Relaxed surfaces of ZnMn3Al3Fe (P4mm)

Miller indices refer to the conventional cell with roughly a = 2.8 Å, c = 13.4 Å. A slab's termination, or an adsorbate's site, needn't be the most stable one. Unless it was free, the lattice is the bulk crystal's, which may come from another functional.

A (001) slab (6 Al, 2 Fe, 6 Mn and 2 Zn atoms, net moment 0.6 μB), relaxed in r2SCAN with the first 10 atoms held:
16
Lattice="2.7304 0 0 0 2.7304 0 0 0 41.5566" pbc="T T F"
Al 0 0 12.604
Fe 1.365 1.365 14.384
Al 0 0 16.167
Mn 1.365 1.365 17.995
Zn 0 0 19.851
Mn 1.365 1.365 21.706
Al 0 0 23.534
Mn 1.365 1.365 25.357
Al 0 0 27.169
Fe 1.365 1.365 28.949
Mn 1.365 1.365 7.179
Al 0 0 9.006
Mn 1.365 1.365 10.801
Al 0 0 30.732
Mn 1.365 1.365 32.535
Zn 0 0 34.265

A (001) slab (6 Al, 2 Fe, 6 Mn and 2 Zn atoms, net moment 0.4 μB), relaxed in r2SCAN with the first 10 atoms held:
16
Lattice="2.7304 0 0 0 2.7304 0 0 0 41.5546" pbc="T T F"
Mn 1.365 1.365 12.646
Al 0 0 14.458
Fe 1.365 1.365 16.238
Al 0 0 18.021
Mn 1.365 1.365 19.849
Zn 0 0 21.706
Mn 1.365 1.365 23.56
Al 0 0 25.389
Mn 1.365 1.365 27.212
Al 0 0 29.024
Zn 0 0 7.301
Mn 1.365 1.365 9.026
Al 0 0 10.826
Fe 1.365 1.365 30.801
Al 0 0 32.56
Mn 1.365 1.365 34.368

A (209) slab (30 Al, 10 Fe, 30 Mn and 10 Zn atoms), relaxed in r2SCAN with the first 16 atoms held:
80
Lattice="2.7304 0 0 0 36.4106 0 0 0 23.0701" pbc="T T F"
Fe 1.365 9.77 11.532
Al 0 12.015 11.509
Mn 1.365 14.297 11.513
Zn 0 16.601 11.535
Fe 1.365 27.975 11.532
Al 0 30.221 11.509
Mn 1.365 32.502 11.513
Zn 0 34.806 11.535
Mn 1.365 0.698 11.555
Al 0 2.981 11.56
Mn 1.365 5.258 11.561
Al 0 7.527 11.556
Mn 1.365 18.904 11.555
Al 0 21.186 11.56
Mn 1.365 23.463 11.561
Al 0 25.732 11.556
Al 0 10.848 7.038
Al 0 15.123 7.008
Al 0 29.053 7.038
Al 0 33.328 7.008
Zn 0 1.618 7.116
Mn 1.365 3.946 7.106
Al 0 6.273 7.067
Mn 1.365 8.565 7.137
Mn 1.365 17.536 7.053
Zn 0 19.823 7.116
Mn 1.365 22.151 7.106
Al 0 24.478 7.067
Mn 1.365 26.77 7.137
Mn 1.365 35.742 7.053
Fe 1.365 12.963 7.374
Fe 1.365 31.168 7.374
Zn 0 0.061 9.326
Al 0 4.649 9.342
Al 0 9.197 9.346
Mn 1.365 15.945 9.327
Zn 0 18.266 9.326
Al 0 22.855 9.342
Al 0 27.402 9.346
Mn 1.365 34.15 9.327
Mn 1.365 2.365 9.37
Mn 1.365 6.915 9.37
Fe 1.365 11.405 9.364
Al 0 13.664 9.371
Mn 1.365 20.57 9.37
Mn 1.365 25.121 9.37
Fe 1.365 29.61 9.364
Al 0 31.87 9.371
Mn 1.365 3.615 13.75
Al 0 5.868 13.699
Fe 1.365 8.137 13.698
Al 0 10.349 13.716
Mn 1.365 12.62 13.695
Zn 0 14.921 13.735
Mn 1.365 17.243 13.746
Mn 1.365 21.82 13.75
Al 0 24.073 13.699
Fe 1.365 26.342 13.698
Al 0 28.554 13.716
Mn 1.365 30.825 13.695
Zn 0 33.127 13.735
Mn 1.365 35.448 13.746
Al 0 1.321 13.777
Al 0 19.526 13.777
Fe 1.365 6.582 15.692
Fe 1.365 24.787 15.692
Mn 1.365 11.006 15.943
Zn 0 13.318 15.939
Mn 1.365 29.211 15.943
Zn 0 31.523 15.939
Mn 1.365 2.052 16.003
Al 0 8.694 16.001
Mn 1.365 15.581 16.003
Mn 1.365 20.257 16.003
Al 0 26.9 16.001
Mn 1.365 33.787 16.003
Al 0 4.408 16.062
Al 0 17.938 16.074
Al 0 22.613 16.062
Al 0 36.143 16.074
